Relaxed structures from a DFT study of W on Au's site at the 1/2⟨110⟩ 60° dislocation in Au (Fm-3m)

They can include metastable forms and reference structures, such as a clean host or a free molecule. Learned potentials proposed many of the starting structures, and made any amorphous part.

The defect in the dipole's cell (Au629W), relaxed in PBEsol with the first 423 atoms held:
630
Lattice="43.9403 0 -0.7218 1.2405 28.2963 0.7132 0 0 8.6613" pbc="T T T"
Au 20.598 1.246 -0.286
Au 27.482 3.318 -0.309
Au 32.586 3.256 -0.284
Au 22.343 3.484 -0.265
Au 42.462 10.467 -0.264
Au 44.093 12.923 -0.321
Au 37.706 3.279 -0.156
Au 29.203 5.614 -0.243
Au 34.266 5.583 -0.192
Au 24.117 5.735 -0.234
Au 30.933 7.942 -0.177
Au 25.957 8.037 -0.189
Au 40.888 8.031 -0.162
Au 41.219 1.049 -0.068
Au 39.33 5.637 -0.109
Au 35.922 7.942 -0.146
Au 42.842 3.41 -0.025
Au 19.93 20.302 0.224
Au 3.418 10.666 0.269
Au 1.867 8.208 0.388
Au 1.799 15.387 0.369
Au 20.11 27.293 0.397
Au 0.494 5.775 0.713
Au 44.384 24.811 0.692
Au 2.457 1.239 0.805
Au 4.097 3.591 0.917
Au 23.183 1.144 1.118
Au 7.662 1.351 1.085
Au 30.035 3.273 1.136
Au 18.012 1.334 1.193
Au 12.848 1.4 1.218
Au 35.143 3.259 1.212
Au 24.919 3.391 1.15
Au 19.751 3.582 1.217
Au 31.735 5.588 1.218
Au 26.666 5.664 1.198
Au 21.545 5.822 1.233
Au 5.761 5.899 1.224
Au 43.357 8.107 1.224
Au 40.011 10.398 1.245
Au 41.647 12.837 1.196
Au 43.294 15.285 1.17
Au 38.634 0.983 1.28
Au 9.334 3.659 1.262
Au 14.542 3.7 1.284
Au 36.798 5.597 1.295
Au 16.305 5.97 1.303
Au 33.429 7.931 1.283
Au 28.44 7.978 1.257
Au 38.409 7.977 1.301
Au 23.492 8.119 1.263
Au 18.646 8.322 1.307
Au 25.274 10.454 1.323
Au 43.805 1.14 1.448
Au 40.27 3.332 1.357
Au 41.872 5.698 1.374
Au 11.007 5.981 1.366
Au 9.122 8.33 1.445
Au 13.89 8.419 1.369
Au 20.42 10.669 1.357
Au 15.572 10.831 1.417
Au 22.11 13.006 1.426
Au 10.721 10.801 1.496
Au 12.356 13.234 1.533
Au 17.24 13.196 1.471
Au 18.917 15.545 1.533
Au 4.005 22.616 1.545
Au 2.067 27.171 1.468
Au 5.866 10.718 1.619
Au 7.485 13.149 1.627
Au 9.132 15.587 1.625
Au 14.023 15.634 1.564
Au 10.79 18.008 1.618
Au 15.715 18.008 1.606
Au 7.477 20.34 1.625
Au 12.456 20.394 1.639
Au 9.081 22.722 1.625
Au 5.604 24.982 1.56
Au 7.237 27.334 1.633
Au 4.296 8.295 1.67
Au 4.246 15.476 1.737
Au 5.88 17.917 1.686
Au 2.531 20.204 1.712
Au 17.445 20.357 1.665
Au 14.144 22.739 1.703
Au 19.211 22.674 1.725
Au 10.732 25.063 1.705
Au 0.971 10.565 1.813
Au 2.598 13.026 1.765
Au 0.98 17.745 1.847
Au 20.953 24.951 1.775
Au 15.841 25.058 1.786
Au 22.688 27.201 1.808
Au 12.407 27.382 1.825
Au 17.54 27.356 1.858
Au 43.414 27.073 2.108
Au 1.488 3.501 2.22
Au 3.093 5.848 2.314
Au 5.052 1.319 2.366
Au 20.598 1.246 2.601
Au 10.262 1.38 2.627
Au 27.482 3.318 2.578
Au 32.586 3.256 2.603
Au 22.343 3.484 2.622
Au 6.723 3.623 2.591
Au 29.203 5.614 2.644
Au 42.462 10.467 2.623
Au 44.093 12.923 2.566
Au 44.024 20.101 2.555
Au 15.429 1.388 2.66
Au 37.706 3.279 2.731
Au 11.938 3.695 2.737
Au 17.148 3.66 2.698
Au 34.266 5.583 2.695
Au 24.117 5.735 2.653
Au 18.942 5.908 2.709
Au 30.933 7.942 2.711
Au 35.922 7.942 2.741
Au 25.957 8.037 2.698
Au 40.888 8.031 2.725
Au 21.054 8.219 2.725
Au 41.219 1.049 2.819
Au 39.33 5.637 2.779
Au 8.383 5.939 2.796
Au 13.651 5.997 2.784
Au 11.514 8.386 2.846
Au 16.263 8.397 2.781
Au 22.843 10.556 2.78
Au 17.998 10.77 2.828
Au 42.842 3.41 2.863
Au 13.146 10.839 2.897
Au 19.678 13.114 2.891
Au 14.798 13.238 2.943
Au 1.439 22.538 2.922
Au 3.031 24.902 2.941
Au 6.713 8.3 2.967
Au 8.297 10.752 2.992
Au 9.92 13.196 3.019
Au 11.576 15.624 3.033
Au 16.472 15.608 2.99
Au 18.173 17.963 3.049
Au 6.548 22.679 3.028
Au 4.653 27.264 2.984
Au 5.044 13.1 3.134
Au 6.69 15.538 3.118
Au 8.333 17.971 3.086
Au 13.252 18.023 3.052
Au 4.998 20.283 3.091
Au 19.93 20.302 3.111
Au 9.963 20.378 3.069
Au 14.952 20.387 3.098
Au 11.613 22.74 3.112
Au 8.168 25.039 3.072
Au 3.418 10.666 3.156
Au 3.428 17.845 3.199
Au 16.676 22.719 3.165
Au 18.393 25.019 3.232
Au 13.289 25.069 3.204
Au 9.827 27.364 3.191
Au 1.867 8.208 3.275
Au 1.799 15.387 3.256
Au 20.11 27.293 3.284
Au 14.975 27.384 3.3
Au 0.494 5.775 3.6
Au 44.384 24.811 3.579
Au 2.457 1.239 3.692
Au 4.097 3.591 3.804
Au 23.183 1.144 4.005
Au 7.662 1.351 3.972
Au 30.035 3.273 4.023
Au 24.919 3.391 4.037
Au 18.012 1.334 4.08
Au 12.848 1.4 4.105
Au 35.143 3.259 4.099
Au 19.751 3.582 4.104
Au 9.334 3.659 4.149
Au 31.735 5.588 4.105
Au 26.666 5.664 4.085
Au 21.545 5.822 4.12
Au 5.761 5.899 4.111
Au 28.44 7.978 4.144
Au 43.357 8.107 4.111
Au 40.011 10.398 4.132
Au 41.647 12.837 4.083
Au 43.294 15.285 4.057
Au 38.634 0.983 4.167
Au 40.27 3.332 4.244
Au 14.542 3.7 4.171
Au 36.798 5.597 4.182
Au 16.305 5.97 4.191
Au 33.429 7.931 4.17
Au 38.409 7.977 4.188
Au 23.492 8.119 4.15
Au 18.646 8.322 4.194
Au 25.274 10.454 4.21
Au 20.42 10.669 4.245
Au 43.805 1.14 4.335
Au 41.872 5.698 4.261
Au 11.007 5.981 4.253
Au 9.122 8.33 4.332
Au 13.89 8.419 4.257
Au 15.572 10.831 4.304
Au 22.11 13.006 4.313
Au 10.721 10.801 4.383
Au 12.356 13.234 4.42
Au 17.24 13.196 4.358
Au 18.917 15.545 4.42
Au 4.005 22.616 4.433
Au 5.604 24.982 4.447
Au 2.067 27.171 4.355
Au 5.866 10.718 4.506
Au 7.485 13.149 4.514
Au 9.132 15.587 4.512
Au 14.023 15.634 4.451
Au 10.79 18.008 4.505
Au 15.715 18.008 4.493
Au 7.477 20.34 4.512
Au 12.456 20.394 4.526
Au 9.081 22.722 4.512
Au 7.237 27.334 4.52
Au 4.296 8.295 4.557
Au 4.246 15.476 4.624
Au 5.88 17.917 4.573
Au 2.531 20.204 4.599
Au 17.445 20.357 4.552
Au 14.144 22.739 4.59
Au 19.211 22.674 4.612
Au 10.732 25.063 4.592
Au 0.971 10.565 4.7
Au 2.598 13.026 4.652
Au 0.98 17.745 4.734
Au 20.953 24.951 4.662
Au 15.841 25.058 4.673
Au 22.688 27.201 4.695
Au 12.407 27.382 4.712
Au 17.54 27.356 4.746
Au 43.414 27.073 4.996
Au 1.488 3.501 5.107
Au 3.093 5.848 5.201
Au 5.052 1.319 5.253
Au 44.024 20.101 5.442
Au 20.598 1.246 5.488
Au 10.262 1.38 5.514
Au 15.429 1.388 5.547
Au 27.482 3.318 5.465
Au 32.586 3.256 5.49
Au 22.343 3.484 5.51
Au 6.723 3.623 5.478
Au 29.203 5.614 5.531
Au 24.117 5.735 5.54
Au 42.462 10.467 5.51
Au 44.093 12.923 5.453
Au 37.706 3.279 5.618
Au 11.938 3.695 5.624
Au 17.148 3.66 5.586
Au 34.266 5.583 5.582
Au 18.942 5.908 5.596
Au 30.933 7.942 5.598
Au 35.922 7.942 5.628
Au 25.957 8.037 5.586
Au 40.888 8.031 5.612
Au 21.054 8.219 5.612
Au 41.219 1.049 5.706
Au 39.33 5.637 5.666
Au 8.383 5.94 5.683
Au 13.651 5.997 5.671
Au 11.514 8.386 5.733
Au 16.263 8.397 5.668
Au 22.843 10.556 5.667
Au 17.998 10.77 5.715
Au 42.842 3.41 5.75
Au 13.145 10.839 5.784
Au 19.678 13.114 5.778
Au 14.798 13.238 5.83
Au 1.439 22.538 5.809
Au 3.031 24.902 5.828
Au 6.713 8.3 5.855
Au 8.297 10.752 5.879
Au 9.92 13.196 5.906
Au 11.576 15.624 5.92
Au 16.472 15.608 5.877
Au 13.252 18.023 5.939
Au 18.173 17.963 5.936
Au 6.548 22.679 5.916
Au 4.653 27.264 5.871
Au 3.418 10.666 6.043
Au 5.044 13.1 6.021
Au 6.69 15.538 6.005
Au 8.333 17.971 5.973
Au 4.998 20.283 5.978
Au 19.93 20.302 5.998
Au 9.963 20.378 5.956
Au 14.952 20.387 5.985
Au 11.613 22.74 5.999
Au 8.168 25.039 5.959
Au 1.799 15.387 6.143
Au 3.428 17.845 6.086
Au 16.676 22.719 6.052
Au 18.393 25.019 6.119
Au 13.289 25.069 6.091
Au 9.827 27.364 6.078
Au 1.867 8.208 6.162
Au 20.11 27.293 6.171
Au 14.975 27.384 6.187
Au 0.494 5.775 6.487
Au 44.384 24.811 6.466
Au 2.457 1.239 6.579
Au 4.097 3.591 6.692
Au 23.183 1.144 6.893
Au 7.662 1.351 6.859
Au 30.035 3.273 6.91
Au 24.919 3.391 6.925
Au 43.294 15.285 6.944
Au 18.012 1.334 6.968
Au 12.848 1.4 6.992
Au 35.143 3.259 6.987
Au 19.751 3.582 6.991
Au 9.334 3.659 7.037
Au 31.735 5.588 6.992
Au 26.666 5.664 6.973
Au 21.545 5.822 7.007
Au 5.761 5.899 6.998
Au 28.44 7.978 7.031
Au 23.492 8.119 7.038
Au 43.357 8.107 6.999
Au 40.011 10.398 7.019
Au 41.647 12.837 6.971
Au 38.634 0.983 7.053
Au 40.27 3.332 7.131
Au 14.542 3.7 7.058
Au 36.798 5.597 7.069
Au 41.872 5.698 7.149
Au 11.007 5.981 7.14
Au 16.305 5.97 7.078
Au 33.429 7.931 7.057
Au 38.409 7.977 7.075
Au 18.646 8.322 7.081
Au 13.89 8.419 7.144
Au 25.274 10.454 7.098
Au 20.42 10.669 7.131
Au 43.805 1.14 7.223
Au 9.122 8.33 7.219
Au 15.572 10.831 7.191
Au 22.11 13.006 7.2
Au 17.24 13.196 7.245
Au 2.067 27.171 7.242
Au 10.721 10.801 7.27
Au 12.356 13.234 7.307
Au 18.917 15.545 7.307
Au 14.023 15.634 7.338
Au 4.005 22.616 7.32
Au 5.604 24.982 7.334
Au 4.296 8.295 7.444
Au 5.866 10.718 7.393
Au 7.485 13.149 7.402
Au 9.132 15.587 7.399
Au 10.79 18.008 7.392
Au 15.715 18.008 7.38
Au 7.477 20.34 7.399
Au 12.456 20.394 7.413
Au 17.445 20.357 7.439
Au 9.081 22.722 7.399
Au 7.237 27.334 7.407
Au 2.598 13.026 7.539
Au 4.246 15.476 7.511
Au 5.88 17.917 7.461
Au 2.531 20.204 7.486
Au 14.144 22.739 7.477
Au 19.211 22.674 7.499
Au 20.953 24.951 7.549
Au 10.732 25.063 7.479
Au 0.971 10.565 7.586
Au 0.98 17.745 7.621
Au 15.841 25.058 7.56
Au 22.688 27.201 7.582
Au 12.407 27.382 7.599
Au 17.54 27.356 7.633
Au 43.414 27.073 7.883
Au 1.488 3.502 7.994
Au 5.052 1.319 8.14
Au 3.093 5.848 8.088
Au 44.024 20.101 8.33
Au 10.262 1.38 8.401
Au 15.429 1.388 8.434
Au 6.723 3.623 8.365
Au 11.938 3.695 8.511
Au 17.148 3.66 8.472
Au 18.942 5.908 8.483
Au 21.054 8.219 8.499
Au 8.383 5.939 8.569
Au 13.651 5.997 8.558
Au 11.514 8.386 8.62
Au 16.263 8.397 8.555
Au 22.843 10.556 8.554
Au 17.998 10.77 8.602
Au 6.713 8.3 8.741
Au 13.146 10.839 8.671
Au 19.678 13.114 8.665
Au 14.798 13.238 8.717
Au 1.439 22.538 8.695
Au 3.031 24.902 8.715
Au 8.297 10.752 8.766
Au 9.92 13.196 8.793
Au 11.576 15.624 8.807
Au 16.472 15.608 8.764
Au 13.252 18.023 8.826
Au 18.173 17.963 8.823
Au 9.963 20.378 8.843
Au 6.548 22.679 8.802
Au 8.168 25.039 8.846
Au 4.653 27.264 8.757
Au 5.044 13.1 8.908
Au 6.69 15.538 8.892
Au 8.333 17.971 8.86
Au 4.998 20.283 8.865
Au 14.952 20.387 8.872
Au 11.613 22.74 8.886
Au 16.676 22.719 8.939
Au 3.428 17.845 8.973
Au 18.393 25.019 9.006
Au 13.289 25.069 8.977
Au 9.827 27.364 8.965
Au 14.975 27.384 9.074
Au 30.899 0.942 -0.376
Au 25.765 1.05 -0.36
Au 36.043 0.955 -0.272
Au 37.557 10.346 -0.156
Au 39.201 12.778 -0.185
Au 40.847 15.214 -0.2
Au 42.472 17.647 -0.218
Au 32.636 10.306 -0.125
Au 27.72 10.378 -0.126
Au 29.422 12.735 -0.066
Au 34.314 12.702 -0.101
Au 35.974 15.117 -0.082
Au 37.606 17.566 -0.054
Au 24.543 12.895 -0.036
Au 31.096 15.108 -0.015
Au 26.221 15.235 0.034
Au 32.754 17.518 0.019
Au 39.173 20.02 -0.023
Au 21.355 15.452 0.074
Au 27.901 17.58 0.099
Au 23.052 17.79 0.143
Au 34.361 19.946 0.061
Au 29.668 19.953 0.122
Au 32.183 22.251 0.097
Au 37.503 22.383 0.147
Au 24.851 20.128 0.201
Au 26.906 22.437 0.216
Au 33.909 24.608 0.196
Au 28.711 24.684 0.225
Au 21.756 22.605 0.271
Au 39.152 24.7 0.337
Au 23.524 24.862 0.303
Au 30.449 26.93 0.264
Au 35.6 26.935 0.302
Au 25.273 27.101 0.323
Au 40.818 27.002 0.548
Au 42.771 22.47 0.582
Au 33.464 0.938 1.097
Au 28.337 0.978 1.062
Au 30.175 10.326 1.318
Au 35.099 10.313 1.309
Au 36.759 12.73 1.308
Au 38.409 15.166 1.307
Au 40.03 17.599 1.32
Au 41.596 20.024 1.272
Au 31.868 12.7 1.364
Au 26.978 12.798 1.392
Au 33.534 15.102 1.398
Au 35.173 17.527 1.433
Au 28.654 15.142 1.456
Au 23.787 15.342 1.498
Au 30.312 17.488 1.527
Au 32.019 19.88 1.519
Au 36.764 19.992 1.496
Au 25.478 17.681 1.565
Au 20.62 17.887 1.601
Au 27.267 20.027 1.618
Au 34.864 22.341 1.569
Au 29.521 22.366 1.629
Au 31.327 24.599 1.634
Au 22.395 20.221 1.656
Au 40.112 22.42 1.704
Au 24.315 22.522 1.694
Au 36.528 24.658 1.671
Au 26.109 24.768 1.709
Au 33.017 26.917 1.706
Au 27.859 27.01 1.729
Au 38.2 26.966 1.838
Au 41.771 24.729 1.991
Au 30.898 0.938 2.511
Au 25.765 1.052 2.527
Au 36.041 0.954 2.615
Au 37.556 10.347 2.731
Au 39.202 12.776 2.702
Au 40.849 15.213 2.687
Au 42.475 17.648 2.669
Au 32.637 10.306 2.761
Au 27.719 10.375 2.762
Au 29.421 12.727 2.824
Au 34.315 12.698 2.787
Au 35.967 15.128 2.8
Au 37.593 17.57 2.827
Au 24.541 12.894 2.851
Au 31.1 15.087 2.876
Au 26.218 15.232 2.922
Au 32.749 17.492 2.926
Au 39.185 20.02 2.862
Au 21.356 15.452 2.962
Au 27.89 17.578 2.987
Au 23.057 17.79 3.031
Au 29.661 19.936 3.026
Au 34.37 19.94 2.978
Au 32.212 22.303 3.02
Au 37.488 22.379 3.029
Au 24.834 20.127 3.084
Au 26.9 22.435 3.101
Au 33.917 24.617 3.079
Au 28.716 24.685 3.11
Au 30.443 26.942 3.149
Au 21.751 22.604 3.158
Au 39.144 24.696 3.223
Au 23.523 24.862 3.191
Au 35.599 26.935 3.189
Au 25.272 27.103 3.211
Au 40.814 26.999 3.434
Au 42.775 22.469 3.469
Au 33.463 0.938 3.986
Au 28.337 0.977 3.955
Au 30.174 10.325 4.206
Au 35.099 10.311 4.198
Au 36.758 12.735 4.192
Au 38.408 15.167 4.19
Au 40.027 17.6 4.201
Au 41.597 20.024 4.166
Au 31.869 12.695 4.253
Au 26.978 12.798 4.281
Au 28.654 15.144 4.344
Au 33.533 15.107 4.293
Au 35.172 17.526 4.328
Au 23.789 15.342 4.387
Au 30.317 17.489 4.39
Au 36.76 19.99 4.381
Au 25.479 17.683 4.458
Au 20.621 17.888 4.486
Au 32.01 19.894 4.478
Au 27.265 20.027 4.498
Au 34.866 22.342 4.458
Au 29.511 22.372 4.495
Au 31.327 24.601 4.522
Au 22.397 20.222 4.551
Au 40.116 22.42 4.588
Au 24.316 22.522 4.577
Au 36.528 24.658 4.56
Au 26.111 24.767 4.595
Au 33.016 26.914 4.596
Au 27.859 27.01 4.615
Au 38.201 26.965 4.726
Au 41.773 24.729 4.877
Au 30.899 0.94 5.397
Au 25.765 1.05 5.413
Au 36.044 0.954 5.502
Au 32.637 10.304 5.648
Au 37.557 10.348 5.617
Au 27.719 10.377 5.65
Au 39.202 12.779 5.589
Au 40.847 15.215 5.574
Au 42.471 17.648 5.556
Au 29.42 12.732 5.712
Au 34.313 12.703 5.67
Au 24.543 12.895 5.739
Au 35.974 15.12 5.685
Au 37.605 17.567 5.709
Au 39.171 20.02 5.747
Au 31.097 15.1 5.765
Au 26.223 15.236 5.811
Au 21.355 15.452 5.849
Au 32.751 17.521 5.836
Au 27.905 17.585 5.874
Au 23.053 17.789 5.919
Au 29.665 19.972 5.931
Au 34.355 19.955 5.895
Au 32.168 22.259 5.942
Au 37.502 22.382 5.912
Au 24.851 20.128 5.969
Au 26.906 22.437 5.99
Au 21.756 22.605 6.045
Au 33.909 24.607 5.961
Au 28.71 24.685 5.999
Au 30.447 26.931 6.035
Au 39.151 24.697 6.11
Au 23.526 24.861 6.077
Au 35.601 26.935 6.075
Au 25.273 27.101 6.098
Au 40.817 27.001 6.321
Au 42.775 22.468 6.357
Au 28.34 0.973 6.84
Au 33.464 0.939 6.873
Au 41.59 20.023 7.049
Au 30.175 10.327 7.092
Au 35.098 10.316 7.083
Au 31.868 12.697 7.139
Au 36.759 12.73 7.081
Au 38.407 15.167 7.08
Au 40.028 17.599 7.092
Au 26.979 12.803 7.167
Au 33.536 15.096 7.174
Au 28.665 15.168 7.23
Au 35.206 17.498 7.206
Au 23.789 15.342 7.274
Au 30.344 17.562 7.288
Au 25.478 17.681 7.341
W 32.008 19.866 7.327
Au 36.768 19.989 7.269
Au 34.904 22.363 7.346
Au 20.618 17.889 7.374
Au 27.26 20.028 7.39
Au 22.405 20.223 7.434
Au 29.539 22.386 7.399
Au 31.337 24.613 7.411
Au 36.535 24.665 7.448
Au 40.116 22.42 7.477
Au 24.319 22.521 7.466
Au 26.112 24.766 7.483
Au 33.025 26.919 7.483
Au 27.861 27.011 7.503
Au 38.204 26.966 7.612
Au 41.773 24.729 7.764
